Relaxed crystal structures

Rb2PaF7 (C2/c), relaxed in r2SCAN+rVV10:
{"group": "C2/c", "cell": {"a": 14.167, "b": 6.912, "c": 8.154, "beta": 126.05}, "sites": [["Rb", "8f", 0.3283, 0.009, 0.2697], ["Pa", "4e", 0, 0.0258, 0.25], ["F", "4e", 0, 0.3456, 0.25], ["F", "8f", 0.173, 0.1185, 0.3579], ["F", "8f", 0.1116, 0.784, 0.4322], ["F", "8f", 0.074, 0.1294, 0.5688]]}

ScPaF8 (Pm-3m), relaxed in r2SCAN+rVV10:
{"group": "Pm-3m", "cell": {"a": 5.012}, "sites": [["Pa", "1a", 0, 0, 0], ["Sc", "1b", 0.5, 0.5, 0.5], ["F", "8g", 0.2531, 0.2531, 0.2531]]}

ScPaF8 (P-42c), relaxed in r2SCAN+rVV10:
{"group": "P-42c", "cell": {"a": 4.848, "c": 9.981}, "sites": [["Sc", "2a", 0, 0, 0.25], ["Pa", "2f", 0.5, 0.5, 0], ["F", "8n", 0.185, 0.2393, 0.0903], ["F", "8n", 0.2555, 0.3022, 0.8369]]}

ScPaF8 (P-42c), relaxed in r2SCAN:
{"group": "P-42c", "cell": {"a": 4.873, "c": 10.031}, "sites": [["Sc", "2a", 0, 0, 0.25], ["Pa", "2f", 0.5, 0.5, 0], ["F", "8n", 0.1955, 0.2311, 0.0898], ["F", "8n", 0.263, 0.2934, 0.8369]]}

InPaF8 (P-4), relaxed in r2SCAN+rVV10:
{"group": "P-4", "cell": {"a": 4.848, "c": 5.048}, "sites": [["In", "1a", 0, 0, 0], ["Pa", "1d", 0.5, 0.5, 0.5], ["F", "4h", 0.171, 0.2542, 0.326], ["F", "4h", 0.243, 0.3255, 0.8268]]}
